Relaxed surfaces of Ce3Pd2O8 (I4/mmm)

Miller indices refer to the conventional cell with roughly a = 5.5 Å, c = 10.8 Å. A slab's termination, or an adsorbate's site, needn't be the most stable one. Unless it was free, the lattice is the bulk crystal's, which may come from another functional.

A (103) slab with H2O added as an adsorbate (18 Ce, 2 H, 49 O and 12 Pd atoms), relaxed in r2SCAN with the first 26 atoms held:
81
Lattice="2.7465 10.0099 0 -10.9859 0 0 0 0 24.1311" pbc="T T F"
O -6.824 2.145 6.649
O -1.331 2.145 6.649
O -9.661 2.148 6.65
O -4.168 2.148 6.65
Ce -5.497 3.941 7.119
Ce -0.004 3.941 7.119
Pd -5.495 0.766 7.182
Pd -0.002 0.767 7.182
O -6.779 5.87 7.235
O -4.215 5.87 7.236
O -1.286 5.87 7.235
O 1.278 5.87 7.236
Ce -5.495 7.581 7.936
Ce -0.003 7.581 7.936
O -6.848 9.535 7.968
O -4.143 9.533 7.966
O -1.355 9.534 7.968
O 1.35 9.533 7.966
Pd -8.243 4.847 8.105
Pd -2.75 4.847 8.105
Ce -8.242 1.625 8.302
Ce -2.749 1.625 8.302
O -9.645 3.638 8.918
O -6.843 3.636 8.915
O -4.152 3.638 8.918
O -1.351 3.636 8.916
O -6.833 7.421 9.726
O -4.165 7.408 9.729
O -1.345 7.404 9.726
O 1.327 7.424 9.725
Ce -8.243 9.365 9.874
Ce -2.751 9.361 9.876
O -9.661 1.277 10.21
O -6.816 1.283 10.23
O -4.168 1.269 10.204
O -1.33 1.273 10.201
Pd -8.247 6.239 10.486
Pd -2.756 6.217 10.497
Ce -0.008 3.223 10.803
Ce -5.471 3.222 10.872
Pd -8.239 0.233 11.137
Pd -2.749 0.221 11.12
O -6.835 5.2 11.426
O -4.182 5.171 11.419
O -1.335 5.169 11.416
O 1.317 5.189 11.401
Ce -5.494 7.114 11.736
Ce -0.017 7.108 11.742
O -6.907 9.046 11.881
O -4.083 9.036 11.881
O -1.414 9.034 11.873
O 1.41 9.049 11.89
O -4.097 2.806 12.727
O -1.302 2.798 12.716
O -9.594 2.867 12.721
O -6.809 2.95 12.842
Ce -2.748 4.803 13.328
Ce -8.275 4.851 13.255
Pd -2.705 1.587 13.515
Pd -8.191 1.654 13.529
O -4.118 6.9 13.62
O -1.398 6.903 13.649
O 1.392 6.919 13.629
O -6.897 6.96 13.682
Ce -8.227 8.897 13.688
Ce -2.733 8.889 13.694
O -4.145 0.498 14.337
O -9.67 0.591 14.338
O -6.744 0.557 14.327
O -1.243 0.582 14.413
Pd 0.012 5.681 14.438
Ce 0.036 2.513 14.516
Pd -5.488 5.759 14.491
Ce -5.393 2.418 14.704
O -9.603 4.347 14.983
O -1.29 4.278 14.983
O -4.143 4.392 14.974
O -6.862 4.441 15.191
H -7.213 4.633 16.065
O -5.434 2.22 16.806
H -5.049 2.67 17.561

A (103) slab with H2O added as an adsorbate (18 Ce, 2 H, 49 O and 12 Pd atoms), relaxed in r2SCAN with the first 26 atoms held:
81
Lattice="2.7465 10.0099 0 -10.9859 0 0 0 0 24.1311" pbc="T T F"
O -6.824 2.145 6.649
O -1.331 2.145 6.649
O -9.661 2.148 6.65
O -4.168 2.148 6.65
Ce -5.497 3.941 7.119
Ce -0.004 3.941 7.119
Pd -5.495 0.766 7.182
Pd -0.002 0.767 7.182
O -6.779 5.87 7.235
O -4.215 5.87 7.236
O -1.286 5.87 7.235
O 1.278 5.87 7.236
Ce -5.495 7.581 7.936
Ce -0.003 7.581 7.936
O -6.848 9.535 7.968
O -4.143 9.533 7.966
O -1.355 9.534 7.968
O 1.35 9.533 7.966
Pd -8.243 4.847 8.105
Pd -2.75 4.847 8.105
Ce -8.242 1.625 8.302
Ce -2.749 1.625 8.302
O -9.645 3.638 8.918
O -6.843 3.636 8.915
O -4.152 3.638 8.918
O -1.351 3.636 8.916
O -6.832 7.415 9.73
O -4.159 7.415 9.729
O -1.337 7.415 9.733
O 1.332 7.417 9.732
Ce -8.243 9.359 9.874
Ce -2.749 9.36 9.875
O -9.661 1.272 10.202
O -6.82 1.272 10.206
O -4.168 1.268 10.201
O -1.329 1.268 10.201
Pd -8.244 6.23 10.5
Pd -2.75 6.228 10.5
Ce -5.493 3.23 10.823
Ce -0.002 3.227 10.812
Pd -8.242 0.227 11.126
Pd -2.749 0.224 11.126
O -6.824 5.19 11.43
O -4.172 5.185 11.425
O -1.332 5.182 11.428
O 1.321 5.187 11.425
Ce -5.497 7.109 11.743
Ce -0.004 7.104 11.751
O -4.085 9.045 11.89
O -1.415 9.047 11.895
O 1.407 9.046 11.896
O -6.911 9.05 11.888
O -9.636 2.829 12.716
O -6.836 2.841 12.736
O -4.138 2.816 12.711
O -1.342 2.814 12.712
Ce -8.247 4.837 13.329
Ce -2.755 4.822 13.324
Pd -8.236 1.615 13.519
Pd -2.743 1.605 13.522
O -4.098 6.928 13.65
O -1.398 6.927 13.66
O 1.389 6.925 13.664
O -6.887 6.951 13.656
Ce -8.24 8.886 13.689
Ce -2.748 8.875 13.688
O -9.702 0.582 14.379
O -6.773 0.573 14.365
O -4.204 0.576 14.394
O -1.28 0.584 14.399
Pd -5.501 5.705 14.442
Ce -5.483 2.476 14.538
Ce 0.002 2.513 14.51
Pd -0.008 5.685 14.451
O -9.668 4.307 14.989
O -4.182 4.319 14.978
O -1.337 4.304 14.981
O -6.859 4.376 15.016
H -6.499 3.715 16.663
O -6.01 2.965 17.073
H -5.265 3.373 17.525

A (103) slab with NH3 added as an adsorbate (18 Ce, 3 H, 1 N, 48 O and 12 Pd atoms), relaxed in r2SCAN with the first 26 atoms held:
82
Lattice="2.7465 10.0099 0 -10.9859 0 0 0 0 24.1311" pbc="T T F"
O -6.824 2.145 6.649
O -1.331 2.145 6.649
O -9.661 2.148 6.65
O -4.168 2.148 6.65
Ce -5.497 3.941 7.119
Ce -0.004 3.941 7.119
Pd -5.495 0.766 7.182
Pd -0.002 0.767 7.182
O -6.779 5.87 7.235
O -4.215 5.87 7.236
O -1.286 5.87 7.235
O 1.278 5.87 7.236
Ce -5.495 7.581 7.936
Ce -0.003 7.581 7.936
O -6.848 9.535 7.968
O -4.143 9.533 7.966
O -1.355 9.534 7.968
O 1.35 9.533 7.966
Pd -8.243 4.847 8.105
Pd -2.75 4.847 8.105
Ce -8.242 1.625 8.302
Ce -2.749 1.625 8.302
O -9.645 3.638 8.918
O -6.843 3.636 8.915
O -4.152 3.638 8.918
O -1.351 3.636 8.916
O -6.83 7.417 9.734
O -4.161 7.418 9.733
O -1.337 7.418 9.732
O 1.333 7.418 9.734
Ce -8.242 9.361 9.891
Ce -2.749 9.362 9.875
O -9.663 1.272 10.207
O -6.822 1.272 10.201
O -4.169 1.273 10.202
O -1.329 1.272 10.207
Pd -8.242 6.226 10.495
Pd -2.749 6.231 10.503
Ce -5.494 3.227 10.81
Ce -0.004 3.229 10.811
Pd -8.242 0.228 11.133
Pd -2.75 0.228 11.132
O -6.822 5.177 11.415
O -4.168 5.188 11.433
O -1.331 5.187 11.43
O 1.323 5.177 11.415
Ce -5.502 7.111 11.75
Ce 0.002 7.112 11.748
O -6.901 9.049 11.906
O 1.402 9.049 11.905
O -4.083 9.051 11.898
O -1.417 9.052 11.898
O -9.637 2.828 12.722
O -6.838 2.817 12.712
O -4.148 2.822 12.715
O -1.347 2.826 12.72
Ce -8.241 4.82 13.306
Ce -2.75 4.833 13.329
Pd -8.24 1.613 13.534
Pd -2.748 1.615 13.533
O -6.891 6.906 13.64
O 1.386 6.911 13.639
O -4.106 6.935 13.67
O -1.401 6.932 13.663
Ce -8.243 8.886 13.745
Ce -2.75 8.884 13.687
O -9.702 0.605 14.421
O -6.777 0.585 14.405
O -4.211 0.586 14.403
O -1.285 0.607 14.421
Pd -5.497 5.683 14.445
Pd -0.007 5.689 14.444
Ce -5.494 2.514 14.507
Ce -0.001 2.523 14.515
O -9.652 4.334 14.994
O -6.828 4.311 14.985
O -4.168 4.31 14.99
O -1.333 4.313 14.994
H -8.745 7.022 16.145
N -8.213 7.885 16.227
H -7.269 7.617 16.483
H -8.605 8.416 16.995

A (103) slab with NH3 added as an adsorbate (18 Ce, 3 H, 1 N, 48 O and 12 Pd atoms), relaxed in r2SCAN with the first 26 atoms held:
82
Lattice="2.7465 10.0099 0 -10.9859 0 0 0 0 24.1311" pbc="T T F"
O -6.824 2.145 6.649
O -1.331 2.145 6.649
O -9.661 2.148 6.65
O -4.168 2.148 6.65
Ce -5.497 3.941 7.119
Ce -0.004 3.941 7.119
Pd -5.495 0.766 7.182
Pd -0.002 0.767 7.182
O -6.779 5.87 7.235
O -4.215 5.87 7.236
O -1.286 5.87 7.235
O 1.278 5.87 7.236
Ce -5.495 7.581 7.936
Ce -0.003 7.581 7.936
O -6.848 9.535 7.968
O -4.143 9.533 7.966
O -1.355 9.534 7.968
O 1.35 9.533 7.966
Pd -8.243 4.847 8.105
Pd -2.75 4.847 8.105
Ce -8.242 1.625 8.302
Ce -2.749 1.625 8.302
O -9.645 3.638 8.918
O -6.843 3.636 8.915
O -4.152 3.638 8.918
O -1.351 3.636 8.916
O -6.83 7.417 9.733
O -4.161 7.418 9.733
O -1.337 7.418 9.732
O 1.333 7.418 9.734
Ce -8.242 9.361 9.89
Ce -2.749 9.362 9.875
O -9.662 1.272 10.206
O -6.821 1.273 10.202
O -4.169 1.273 10.201
O -1.329 1.272 10.206
Pd -8.242 6.227 10.495
Pd -2.749 6.231 10.503
Ce -5.494 3.227 10.811
Ce -0.005 3.229 10.812
Pd -8.242 0.228 11.132
Pd -2.75 0.229 11.133
O -6.822 5.179 11.416
O -4.167 5.188 11.432
O -1.33 5.188 11.431
O 1.323 5.179 11.415
Ce -5.501 7.109 11.75
Ce 0.002 7.111 11.749
O -6.899 9.048 11.903
O 1.402 9.05 11.904
O -4.083 9.051 11.898
O -1.417 9.053 11.898
O -9.64 2.825 12.72
O -6.84 2.819 12.713
O -4.152 2.821 12.714
O -1.351 2.827 12.718
Ce -8.242 4.821 13.308
Ce -2.75 4.834 13.331
Pd -8.241 1.612 13.534
Pd -2.75 1.615 13.534
O -6.892 6.909 13.645
O 1.388 6.914 13.641
O -4.105 6.934 13.669
O -1.399 6.934 13.666
Ce -8.241 8.88 13.74
Ce -2.75 8.884 13.688
O -9.702 0.603 14.423
O -6.778 0.586 14.406
O -4.212 0.586 14.407
O -1.287 0.609 14.422
Pd -5.497 5.684 14.445
Pd -0.005 5.69 14.445
Ce -5.496 2.515 14.507
Ce -0.003 2.521 14.512
O -9.651 4.329 14.991
O -6.831 4.316 14.988
O -4.169 4.309 14.99
O -1.333 4.315 14.993
H -8.331 6.993 16.22
N -8.326 8.008 16.263
H 1.812 8.298 16.737
H -7.541 8.285 16.841

A (103) slab (18 Ce, 48 O and 12 Pd atoms), relaxed in r2SCAN with the first 26 atoms held:
78
Lattice="2.7465 10.0099 0 -10.9859 0 0 0 0 24.1311" pbc="T T F"
O -6.824 2.145 6.649
O -1.331 2.145 6.649
O -9.661 2.148 6.65
O -4.168 2.148 6.65
Ce -5.497 3.941 7.119
Ce -0.004 3.941 7.119
Pd -5.495 0.766 7.182
Pd -0.002 0.767 7.182
O -6.779 5.87 7.235
O -4.215 5.87 7.236
O -1.286 5.87 7.235
O 1.278 5.87 7.236
Ce -5.495 7.581 7.936
Ce -0.003 7.581 7.936
O -6.848 9.535 7.968
O -4.143 9.533 7.966
O -1.355 9.534 7.968
O 1.35 9.533 7.966
Pd -8.243 4.847 8.105
Pd -2.75 4.847 8.105
Ce -8.242 1.625 8.302
Ce -2.749 1.625 8.302
O -9.645 3.638 8.918
O -6.843 3.636 8.915
O -4.152 3.638 8.918
O -1.351 3.636 8.916
O -6.829 7.416 9.733
O -4.16 7.417 9.733
O -1.336 7.417 9.733
O 1.332 7.416 9.733
Ce -8.242 9.361 9.877
Ce -2.749 9.36 9.876
O -9.662 1.27 10.202
O -6.822 1.271 10.203
O -4.169 1.271 10.203
O -1.329 1.27 10.202
Pd -8.242 6.23 10.501
Pd -2.749 6.23 10.501
Ce -5.495 3.228 10.815
Ce -0.003 3.23 10.814
Pd -8.243 0.227 11.129
Pd -2.749 0.227 11.13
O -6.822 5.187 11.428
O -4.169 5.187 11.428
O -1.329 5.187 11.428
O 1.324 5.187 11.429
Ce -5.496 7.107 11.753
Ce -0.003 7.108 11.754
O -6.909 9.049 11.898
O 1.41 9.05 11.897
O -4.084 9.05 11.897
O -1.415 9.051 11.897
O -9.64 2.822 12.715
O -6.841 2.822 12.715
O -4.149 2.822 12.715
O -1.348 2.821 12.712
Ce -8.242 4.829 13.327
Ce -2.749 4.833 13.328
Pd -8.24 1.61 13.525
Pd -2.749 1.611 13.525
O -6.89 6.934 13.663
O -4.102 6.935 13.664
O -1.399 6.933 13.662
O 1.388 6.937 13.665
Ce -8.242 8.883 13.696
Ce -2.749 8.886 13.693
O -9.704 0.584 14.394
O -6.776 0.589 14.395
O -4.213 0.589 14.396
O -1.284 0.588 14.393
Pd -5.496 5.692 14.45
Pd -0.004 5.691 14.45
Ce -5.494 2.516 14.513
Ce -0.003 2.515 14.509
O -9.661 4.314 14.98
O -6.823 4.311 14.981
O -4.168 4.314 14.982
O -1.33 4.309 14.981
